Relaxed point defects in BeZn2S3 (Imm2)

Each is one defect in a periodic cell, named by the atoms that it adds and removes. Nearby atoms may have rearranged, and its site needn't be the most stable one. Unless it was free, the lattice is the bulk crystal's, which may come from another functional.

One interstitial H atom (Be9HS27Zn18, charge +1), relaxed in r2SCAN+rVV10:
55
Lattice="10.9863 0 0 0 11.0029 0 5.4932 5.5014 7.8366" pbc="T T T"
Zn 7.327 3.703 0.006
Zn 10.966 3.73 0.031
Zn 3.677 7.293 0.005
Zn 7.328 7.298 0.002
Zn 10.966 7.273 0.023
Be 3.675 11.014 0.045
Be 7.336 11.01 0.019
Be 10.989 11.015 0.041
S 1.842 11.014 1.179
S 5.512 11.001 1.16
S 9.158 10.997 1.17
S 1.859 3.797 1.441
S 5.506 3.781 1.418
S 9.143 3.786 1.442
S 1.845 7.242 1.438
S 5.506 7.235 1.41
S 9.146 7.225 1.432
Be 2.449 5.534 2.297
Be 5.554 5.511 2.607
Be 8.979 5.505 2.613
Zn 5.505 9.205 2.629
Zn 9.135 9.201 2.635
Zn 5.503 12.794 2.624
Zn 9.131 12.789 2.632
Zn 12.847 9.233 2.658
Zn 12.833 12.785 2.663
H 11.574 5.183 3.037
S 3.78 5.502 3.806
S 7.27 5.495 3.811
S 10.636 5.471 3.983
S 3.688 9.3 4.045
S 10.993 9.303 4.022
S 3.682 12.734 4.035
S 7.322 12.735 4.044
S 10.982 12.731 4.026
S 7.326 9.29 4.05
Be 3.689 11.017 5.245
Be 7.346 11.012 5.24
Be 11.014 11.014 5.238
Zn 3.687 7.338 5.254
Zn 7.288 7.318 5.253
Zn 11.002 7.416 5.305
Zn 7.277 14.684 5.271
Zn 14.648 14.671 5.269
Zn 10.921 14.578 5.37
S 5.52 11.001 6.392
S 9.18 10.997 6.386
S 12.843 11.001 6.379
S 9.141 7.213 6.639
S 12.839 7.225 6.634
S 12.812 14.797 6.644
S 5.494 7.245 6.685
S 5.475 14.783 6.694
S 9.094 14.784 6.705
Zn 9.192 9.181 7.822

One interstitial H atom (Be9HS27Zn18, charge -1), relaxed in r2SCAN+rVV10:
55
Lattice="10.9863 0 0 0 11.0029 0 5.4932 5.5014 7.8366" pbc="T T T"
Be 3.686 0.072 0.026
Be 7.299 0.085 0.017
Zn 3.644 3.729 0.04
Zn 7.326 3.732 0.039
Zn 3.649 7.335 0.043
Zn 7.308 7.342 0.038
Zn 10.98 7.285 0.018
Be 10.976 10.407 0.535
S 1.942 11.075 1.205
S 5.497 11.05 1.175
S 9.045 11.115 1.173
S 1.814 3.821 1.44
S 5.492 3.833 1.443
S 9.166 3.826 1.437
S 1.839 7.231 1.438
S 9.136 7.218 1.413
S 5.486 7.286 1.443
H 10.962 9.33 1.455
Zn 9.321 9.25 2.546
Be 1.852 5.533 2.64
Be 9.151 5.536 2.633
Be 5.505 5.555 2.646
Zn 12.74 9.239 2.617
Zn 5.485 12.842 2.646
Zn 12.815 12.849 2.648
Zn 9.131 12.857 2.649
Zn 5.516 9.263 2.681
S 3.673 5.543 3.791
S 7.334 5.536 3.792
S 10.993 5.528 3.787
S 3.652 9.328 4.034
S 7.404 9.333 4.004
S 10.979 12.763 4.047
S 3.661 12.781 4.056
S 7.317 12.787 4.061
S 11.008 9.325 4.165
Be 3.689 11.034 5.239
Be 7.344 11.03 5.226
Zn 10.971 3.736 5.26
Zn 7.311 3.761 5.278
Zn 14.624 3.757 5.263
Zn 10.972 7.318 5.272
Zn 3.714 7.364 5.275
Zn 7.264 7.379 5.25
Be 11.007 11.054 5.292
S 5.517 10.998 6.376
S 9.165 11.043 6.415
S 12.846 11.048 6.415
S 9.141 7.275 6.644
S 12.815 7.283 6.637
S 5.473 14.761 6.633
S 5.502 7.226 6.65
S 9.154 14.833 6.679
S 12.8 14.84 6.674
Zn 5.483 9.167 7.811

One interstitial H atom (Be9HS27Zn18, atomic moments summing to 0.6 μB), loosely relaxed in r2SCAN+rVV10:
55
Lattice="10.9863 0 0 0 11.0029 0 5.4932 5.5014 7.8366" pbc="T T T"
Be 3.699 0.045 0.026
Be 7.323 0.041 0.03
Zn 7.316 3.724 0.049
Zn 10.976 3.709 0.046
Zn 3.659 7.319 0.036
Zn 7.315 7.32 0.038
Zn 10.98 7.305 0.03
Zn 3.656 3.726 0.05
Be 11.001 11.007 0.06
S 5.509 11.02 1.183
S 9.14 11.045 1.187
S 1.883 11.06 1.18
S 1.837 7.245 1.436
S 5.491 7.259 1.44
S 9.151 7.253 1.439
H 11.047 9.416 1.395
S 1.828 3.818 1.454
S 5.491 3.812 1.456
S 9.153 3.816 1.455
Be 5.508 5.538 2.647
Be 9.167 5.538 2.648
Zn 12.774 9.233 2.639
Zn 5.485 12.819 2.646
Be 12.834 5.537 2.65
Zn 5.477 9.226 2.665
Zn 9.16 9.23 2.66
Zn 9.146 12.835 2.659
Zn 12.813 12.842 2.661
S 3.677 5.52 3.794
S 7.339 5.52 3.796
S 11 5.521 3.795
S 3.645 9.313 4.058
S 7.318 9.311 4.066
S 10.981 9.316 4.104
S 3.662 12.762 4.056
S 7.32 12.759 4.056
S 10.986 12.759 4.056
Zn 7.328 3.729 5.266
Zn 10.98 3.729 5.272
Zn 14.634 3.732 5.266
Zn 7.308 7.318 5.264
Zn 10.983 7.311 5.267
Zn 14.639 7.322 5.256
Be 7.334 11.034 5.26
Be 10.999 11.046 5.277
Be 14.659 11.033 5.256
S 5.503 11.001 6.405
S 9.165 11.021 6.413
S 12.832 11.022 6.414
S 5.483 7.246 6.664
S 9.155 7.262 6.66
S 12.817 7.259 6.665
S 5.494 14.809 6.659
S 9.157 14.817 6.681
S 12.816 14.815 6.68
